Relaxed structures from a DFT study of the etch step (*O)SiF3 + HF(g) + NH3(g) → *OH + NH3(g) + SiF4(g) (HF breaking the last Si-O back bond, with NH3 as the proton's relay; once the site has reacted with 2 HF) on α-cristobalite SiO2(101) with 4.9 F per nm²

They can include metastable forms, forms that only their symmetry keeps from distorting, and reference structures, such as a clean host or a free molecule. Many lattices were held, and may come from another functional. Learned potentials proposed many of the starting structures, and made any amorphous part.

A slab (11 F, 14 H, 1 N, 56 O and 32 Si atoms), relaxed in r2SCAN+rVV10 with the first 40 atoms held:
114
Lattice="12.8567 0 0 -2.0524 12.6918 0 0 0 25" pbc="T T F"
H 7.08 2.814 6
H 3.353 5.987 6
H -0.375 9.16 6
H 8.755 12.333 6
H 1.73 0.184 6.474
H 10.859 3.357 6.474
H 7.132 6.53 6.474
H 3.405 9.703 6.474
O 5.86 1.102 7.332
O 2.133 4.275 7.332
O 11.262 7.448 7.332
O 7.535 10.621 7.332
Si 6.589 2.542 7.355
Si 2.862 5.715 7.355
Si -0.866 8.888 7.355
Si 8.264 12.061 7.355
Si 2.254 0.295 7.843
O 9.267 0.518 7.774
Si 11.383 3.467 7.843
O 5.539 3.691 7.774
Si 7.656 6.64 7.843
O 1.812 6.864 7.774
Si 3.929 9.813 7.843
O 10.941 10.037 7.774
O 0 2.816 7.898
O 9.129 5.989 7.898
O 5.402 9.162 7.898
O 1.675 12.335 7.898
Si 5.232 0.017 8.345
O 2.383 1.84 8.29
Si 1.505 3.19 8.345
O 11.512 5.013 8.29
Si 10.634 6.363 8.345
O 7.785 8.186 8.29
Si 6.907 9.536 8.345
O 4.058 11.358 8.29
O 7.806 2.577 8.414
O 4.078 5.75 8.414
O 0.351 8.923 8.414
O 9.481 12.096 8.414
Si 5.377 4.894 8.841
Si 1.649 8.065 8.84
Si 10.776 11.238 8.844
Si 9.104 1.715 8.856
O 10.408 2.674 8.865
O 6.682 5.847 8.869
O 2.952 9.021 8.868
O -0.776 12.193 8.866
O 1.545 3.845 9.825
O 10.678 7.007 9.828
O 6.96 10.139 9.838
O 5.247 0.617 9.853
O 8.914 1.128 10.343
O 5.158 4.311 10.329
O 1.436 7.462 10.322
O 10.563 10.642 10.328
O 1.63 11.662 11.163
Si 4.551 0.342 11.281
Si 1.009 3.598 11.323
O 9.394 5.29 11.302
Si 10.111 6.733 11.313
O 5.515 8.532 11.306
Si 6.34 9.929 11.318
O 0.345 2.131 11.356
O 3.606 1.597 11.667
O -0.05 4.744 11.732
O 9.06 7.888 11.713
O 5.39 11.173 11.701
O 11.062 0.675 11.793
Si 9.56 1.286 11.824
O 7.276 3.853 11.835
Si 5.807 4.495 11.799
Si 2.033 7.656 11.809
Si -1.726 10.789 11.831
O 3.488 6.977 11.928
O -0.293 10.045 11.955
H 5.924 11.906 12.139
O 9.684 2.853 12.224
O 5.912 6.058 12.204
O 2.181 9.234 12.158
Si 1.216 10.518 12.218
O -1.493 12.339 12.231
Si 12.544 1.003 12.298
Si 8.782 4.176 12.296
Si 5 7.381 12.303
O 2.233 3.7 12.381
O 11.31 6.783 12.393
O 7.526 9.876 12.41
H 4.181 12.147 12.378
O 5.583 0.181 12.522
Si 3.517 2.804 12.731
O 8.664 0.45 12.847
O 4.842 3.698 12.824
Si -0.236 5.946 12.798
O 1.042 6.925 12.845
Si 8.854 9.069 12.795
O 10.113 10.07 12.843
F 1.344 11.128 13.683
F 12.574 1.534 13.78
F 8.812 4.759 13.757
F 5.057 7.926 13.781
F 7.382 2.019 14.13
F 3.311 2.166 14.172
F -0.422 5.349 14.236
F 8.689 8.451 14.229
H 5.227 0.219 14.299
F 5.411 11.919 14.439
Si 8.192 0.677 14.526
F 9.698 0.821 15.019
N 5.065 0.208 15.328
H 4.291 0.834 15.538
H 2.779 11.945 15.592
H 5.949 0.501 15.804
F 7.571 0.81 16.096

A slab (11 F, 14 H, 1 N, 56 O and 32 Si atoms), relaxed in r2SCAN+rVV10 with the first 40 atoms held:
114
Lattice="12.8567 0 0 -2.0524 12.6918 0 0 0 25" pbc="T T F"
H 7.08 2.814 6
H 3.353 5.987 6
H -0.375 9.16 6
H 8.755 12.333 6
H 1.73 0.184 6.474
H 10.859 3.357 6.474
H 7.132 6.53 6.474
H 3.405 9.703 6.474
O 5.86 1.102 7.332
O 2.133 4.275 7.332
O 11.262 7.448 7.332
O 7.535 10.621 7.332
Si 6.589 2.542 7.355
Si 2.862 5.715 7.355
Si -0.866 8.888 7.355
Si 8.264 12.061 7.355
Si 2.254 0.295 7.843
O 9.267 0.518 7.774
Si 11.383 3.467 7.843
O 5.539 3.691 7.774
Si 7.656 6.64 7.843
O 1.812 6.864 7.774
Si 3.929 9.813 7.843
O 10.941 10.037 7.774
O 0 2.816 7.898
O 9.129 5.989 7.898
O 5.402 9.162 7.898
O 1.675 12.335 7.898
Si 5.232 0.017 8.345
O 2.383 1.84 8.29
Si 1.505 3.19 8.345
O 11.512 5.013 8.29
Si 10.634 6.363 8.345
O 7.785 8.186 8.29
Si 6.907 9.536 8.345
O 4.058 11.358 8.29
O 7.806 2.577 8.414
O 4.078 5.75 8.414
O 0.351 8.923 8.414
O 9.481 12.096 8.414
Si 5.377 4.894 8.838
Si 1.65 8.065 8.842
Si 10.777 11.238 8.844
Si 9.102 1.713 8.855
O 10.406 2.675 8.866
O 6.682 5.847 8.871
O 2.954 9.019 8.868
O -0.776 12.195 8.868
O 5.259 0.658 9.827
O 1.539 3.826 9.833
O 10.678 7.006 9.829
O 6.934 10.152 9.839
O 8.897 1.122 10.337
O 5.175 4.296 10.326
O 1.451 7.457 10.324
O 10.567 10.637 10.327
O 1.795 11.644 11.192
Si 4.626 0.374 11.286
Si 1.042 3.57 11.344
O 9.434 5.259 11.298
Si 10.143 6.709 11.319
O 0.387 2.1 11.411
O 5.617 8.51 11.368
Si 6.402 9.93 11.353
O 11.073 0.638 11.723
O 3.603 1.576 11.654
Si 9.567 1.238 11.813
Si 5.826 4.458 11.791
O -0.028 4.702 11.765
Si 2.077 7.64 11.803
O 9.061 7.814 11.76
O -0.194 10.066 11.847
Si -1.654 10.752 11.808
O 7.299 3.799 11.852
O 3.54 6.962 11.884
O 5.463 11.138 11.855
O 9.711 2.814 12.213
O 5.942 6.01 12.218
O 2.241 9.205 12.173
Si 1.303 10.513 12.226
Si 12.537 0.954 12.292
Si 8.82 4.138 12.265
Si 5.042 7.347 12.314
H 6.005 11.878 12.294
O -1.491 12.299 12.254
O 2.287 3.701 12.374
O 11.354 6.763 12.382
O 7.657 9.908 12.372
H 4.285 12.298 12.372
O 5.719 0.358 12.468
Si 3.535 2.757 12.746
O 4.903 3.617 12.826
Si -0.193 5.929 12.804
O 1.098 6.888 12.838
Si 8.932 9.044 12.799
O 10.263 9.939 12.826
O 8.702 0.462 12.906
H 7.967 1.112 13.63
F 1.352 11.1 13.688
F 12.462 1.467 13.784
F 8.812 4.672 13.756
F 5.075 7.844 13.809
H 6.475 2.223 13.879
F 3.335 2.148 14.184
F -0.404 5.364 14.254
F 8.712 8.485 14.252
N 7.201 1.759 14.419
F 8.835 11.776 14.438
H 6.742 1.097 15.038
H 7.703 2.442 14.979
F 6.448 11.785 15.43
F 9.902 1.223 15.493
Si 7.902 12.351 15.548
F 8.473 11.934 16.94

A slab (11 F, 14 H, 1 N, 56 O and 32 Si atoms), relaxed in r2SCAN+rVV10 with the first 40 atoms held:
114
Lattice="12.8567 0 0 -2.0524 12.6918 0 0 0 25" pbc="T T F"
H 7.08 2.814 6
H 3.353 5.987 6
H -0.375 9.16 6
H 8.755 12.333 6
H 1.73 0.184 6.474
H 10.859 3.357 6.474
H 7.132 6.53 6.474
H 3.405 9.703 6.474
O 5.86 1.102 7.332
O 2.133 4.275 7.332
O 11.262 7.448 7.332
O 7.535 10.621 7.332
Si 6.589 2.542 7.355
Si 2.862 5.715 7.355
Si -0.866 8.888 7.355
Si 8.264 12.061 7.355
Si 2.254 0.295 7.843
O 9.267 0.518 7.774
Si 11.383 3.467 7.843
O 5.539 3.691 7.774
Si 7.656 6.64 7.843
O 1.812 6.864 7.774
Si 3.929 9.813 7.843
O 10.941 10.037 7.774
O 0 2.816 7.898
O 9.129 5.989 7.898
O 5.402 9.162 7.898
O 1.675 12.335 7.898
Si 5.232 0.017 8.345
O 2.383 1.84 8.29
Si 1.505 3.19 8.345
O 11.512 5.013 8.29
Si 10.634 6.363 8.345
O 7.785 8.186 8.29
Si 6.907 9.536 8.345
O 4.058 11.358 8.29
O 7.806 2.577 8.414
O 4.078 5.75 8.414
O 0.351 8.923 8.414
O 9.481 12.096 8.414
Si 5.377 4.893 8.839
Si 1.65 8.066 8.842
Si 10.777 11.238 8.844
Si 9.102 1.714 8.853
O 10.407 2.674 8.866
O 6.682 5.847 8.87
O 2.954 9.019 8.868
O -0.776 12.194 8.868
O 5.262 0.657 9.828
O 1.54 3.827 9.832
O 10.679 7.005 9.83
O 6.935 10.153 9.838
O 8.902 1.125 10.34
O 5.175 4.296 10.326
O 1.452 7.458 10.324
O 10.566 10.636 10.325
O 1.807 11.643 11.197
Si 4.629 0.377 11.288
Si 1.038 3.568 11.342
O 9.427 5.262 11.296
Si 10.142 6.709 11.319
Si 6.406 9.919 11.35
O 0.376 2.1 11.4
O 5.627 8.497 11.361
O 3.599 1.578 11.646
O 11.07 0.637 11.737
Si 9.577 1.259 11.809
Si 5.823 4.453 11.794
O -0.031 4.702 11.76
Si 2.079 7.639 11.803
O 9.063 7.817 11.761
O -0.19 10.067 11.837
Si -1.65 10.751 11.804
O 5.449 11.117 11.849
O 7.297 3.798 11.851
O 3.542 6.962 11.884
O 9.714 2.827 12.217
O 5.943 6.005 12.222
O 2.242 9.203 12.178
Si 1.305 10.512 12.226
O -1.488 12.299 12.248
Si 12.542 0.954 12.293
Si 8.813 4.147 12.271
Si 5.045 7.342 12.313
H 5.98 11.849 12.284
O 2.278 3.693 12.377
O 11.353 6.759 12.383
O 7.661 9.913 12.368
H 4.259 12.302 12.424
O 5.714 0.377 12.478
Si 3.531 2.753 12.746
O 4.892 3.622 12.825
Si -0.192 5.926 12.802
O 1.098 6.886 12.836
Si 8.935 9.048 12.799
O 10.269 9.939 12.823
O 8.71 0.472 12.909
H 8.068 1.06 13.569
F 1.343 11.097 13.689
F 12.477 1.47 13.784
F 8.81 4.691 13.757
F 5.077 7.849 13.805
H 6.479 2.271 13.978
F 3.326 2.141 14.18
F -0.394 5.356 14.251
F 8.713 8.493 14.254
N 7.226 1.812 14.492
F 8.85 11.753 14.453
H 7.718 2.506 15.047
H 6.782 1.155 15.127
F 6.468 11.728 15.433
F 9.934 1.156 15.581
Si 7.921 12.284 15.588
F 8.489 11.808 16.962

A slab (11 F, 14 H, 1 N, 56 O and 32 Si atoms), relaxed in r2SCAN+rVV10 with the first 40 atoms held:
114
Lattice="12.8567 0 0 -2.0524 12.6918 0 0 0 25" pbc="T T F"
H 7.08 2.814 6
H 3.353 5.987 6
H -0.375 9.16 6
H 8.755 12.333 6
H 1.73 0.184 6.474
H 10.859 3.357 6.474
H 7.132 6.53 6.474
H 3.405 9.703 6.474
O 5.86 1.102 7.332
O 2.133 4.275 7.332
O 11.262 7.448 7.332
O 7.535 10.621 7.332
Si 6.589 2.542 7.355
Si 2.862 5.715 7.355
Si -0.866 8.888 7.355
Si 8.264 12.061 7.355
Si 2.254 0.295 7.843
O 9.267 0.518 7.774
Si 11.383 3.467 7.843
O 5.539 3.691 7.774
Si 7.656 6.64 7.843
O 1.812 6.864 7.774
Si 3.929 9.813 7.843
O 10.941 10.037 7.774
O 0 2.816 7.898
O 9.129 5.989 7.898
O 5.402 9.162 7.898
O 1.675 12.335 7.898
Si 5.232 0.017 8.345
O 2.383 1.84 8.29
Si 1.505 3.19 8.345
O 11.512 5.013 8.29
Si 10.634 6.363 8.345
O 7.785 8.186 8.29
Si 6.907 9.536 8.345
O 4.058 11.358 8.29
O 7.806 2.577 8.414
O 4.078 5.75 8.414
O 0.351 8.923 8.414
O 9.481 12.096 8.414
Si 5.377 4.894 8.841
Si 1.649 8.065 8.84
Si 10.776 11.238 8.844
Si 9.105 1.715 8.856
O 10.408 2.675 8.865
O 6.682 5.846 8.869
O 2.952 9.021 8.869
O -0.776 12.194 8.866
O 1.54 3.848 9.823
O 10.679 7.009 9.827
O 6.96 10.14 9.839
O 5.244 0.615 9.854
O 8.916 1.129 10.343
O 5.157 4.308 10.327
O 1.439 7.462 10.323
O 10.565 10.642 10.328
O 1.622 11.665 11.165
Si 4.547 0.342 11.283
Si 0.999 3.603 11.32
O 9.386 5.296 11.296
Si 10.105 6.738 11.31
O 5.511 8.533 11.302
Si 6.335 9.93 11.317
O 0.333 2.138 11.357
O 3.603 1.599 11.667
O -0.057 4.751 11.726
O 9.057 7.895 11.709
O 5.383 11.173 11.697
O 11.055 0.677 11.81
Si 9.553 1.29 11.828
O 7.273 3.853 11.838
Si 5.804 4.495 11.797
Si 2.031 7.66 11.812
Si -1.728 10.794 11.833
O 3.485 6.981 11.939
O -0.297 10.048 11.966
H 5.912 11.908 12.136
O 9.681 2.858 12.223
O 5.911 6.058 12.196
O 2.178 9.238 12.159
Si 1.212 10.521 12.224
O -1.495 12.345 12.229
Si 12.54 1.008 12.303
Si 8.779 4.182 12.293
Si 5.001 7.382 12.302
O 2.227 3.707 12.373
O 11.302 6.786 12.394
O 7.519 9.877 12.412
H 4.169 12.143 12.389
O 5.574 0.18 12.527
Si 3.51 2.811 12.725
O 8.647 0.46 12.846
O 4.836 3.702 12.823
Si -0.242 5.951 12.794
O 1.035 6.93 12.845
Si 8.85 9.073 12.794
O 10.106 10.079 12.844
F 1.345 11.131 13.688
F 12.585 1.539 13.785
F 8.816 4.769 13.753
F 5.076 7.92 13.78
F 7.359 2.021 14.136
F 3.293 2.184 14.17
F -0.425 5.35 14.232
F 8.691 8.452 14.226
H 5.219 0.225 14.318
F 5.392 11.925 14.436
Si 8.176 0.682 14.526
F 9.684 0.831 15.015
N 5.04 0.281 15.342
H 4.327 0.992 15.498
H 2.653 12.064 15.652
H 5.941 0.519 15.819
F 7.565 0.81 16.101

A slab (7 F, 11 H, 56 O and 31 Si atoms), relaxed in r2SCAN+rVV10 with the first 40 atoms held:
105
Lattice="12.8567 0 0 -2.0524 12.6918 0 0 0 25" pbc="T T F"
H 7.08 2.814 6
H 3.353 5.987 6
H -0.375 9.16 6
H 8.755 12.333 6
H 1.73 0.184 6.474
H 10.859 3.357 6.474
H 7.132 6.53 6.474
H 3.405 9.703 6.474
O 5.86 1.102 7.332
O 2.133 4.275 7.332
O 11.262 7.448 7.332
O 7.535 10.621 7.332
Si 6.589 2.542 7.355
Si 2.862 5.715 7.355
Si -0.866 8.888 7.355
Si 8.264 12.061 7.355
Si 2.254 0.295 7.843
O 9.267 0.518 7.774
Si 11.383 3.467 7.843
O 5.539 3.691 7.774
Si 7.656 6.64 7.843
O 1.812 6.864 7.774
Si 3.929 9.813 7.843
O 10.941 10.037 7.774
O 0 2.816 7.898
O 9.129 5.989 7.898
O 5.402 9.162 7.898
O 1.675 12.335 7.898
Si 5.232 0.017 8.345
O 2.383 1.84 8.29
Si 1.505 3.19 8.345
O 11.512 5.013 8.29
Si 10.634 6.363 8.345
O 7.785 8.186 8.29
Si 6.907 9.536 8.345
O 4.058 11.358 8.29
O 7.806 2.577 8.414
O 4.078 5.75 8.414
O 0.351 8.923 8.414
O 9.481 12.096 8.414
Si 9.106 1.721 8.844
Si 5.378 4.893 8.844
Si 1.649 8.065 8.843
Si 10.778 11.238 8.845
O 10.409 2.676 8.866
O 6.681 5.847 8.867
O 2.954 9.019 8.867
O -0.774 12.192 8.867
O 5.259 0.646 9.836
O 1.524 3.812 9.837
O 10.682 6.998 9.83
O 6.939 10.142 9.842
O 8.916 1.141 10.336
O 5.177 4.298 10.33
O 1.44 7.465 10.324
O 10.559 10.648 10.33
O 1.784 11.663 11.241
Si 4.62 0.39 11.298
O 0.155 2.15 11.328
Si 0.934 3.568 11.318
O 9.27 5.35 11.272
Si 10.079 6.749 11.303
O 5.557 8.485 11.316
Si 6.353 9.894 11.331
O 3.611 1.602 11.644
O -0.089 4.757 11.694
O 9.065 7.938 11.683
Si 9.486 1.354 11.834
Si 5.75 4.472 11.832
Si 2.019 7.654 11.821
Si -1.711 10.823 11.827
O 5.361 11.09 11.779
O 3.477 6.974 11.941
O -0.256 10.134 11.924
O 10.924 0.641 11.989
O 7.218 3.802 11.953
O 9.664 2.924 12.177
O 5.893 6.031 12.228
O 2.173 9.22 12.19
H 5.876 11.836 12.17
O -1.559 12.384 12.214
Si 12.452 1.021 12.335
Si 8.735 4.23 12.294
Si 4.992 7.362 12.32
Si 1.259 10.542 12.273
O 2.13 3.605 12.401
O 11.255 6.747 12.408
O 7.556 9.908 12.407
O 5.733 0.359 12.483
H 4.098 12.171 12.518
Si 3.449 2.754 12.765
O 4.743 3.709 12.83
Si -0.265 5.933 12.787
O 1.005 6.919 12.832
Si 8.883 9.095 12.793
O 8.459 0.625 12.861
H 7.544 0.961 12.882
O 10.152 10.08 12.85
F 1.35 11.123 13.733
F 12.553 1.578 13.803
F 8.821 4.798 13.759
F 5.062 7.919 13.79
F 3.257 2.108 14.18
F -0.434 5.312 14.217
F 8.712 8.454 14.214
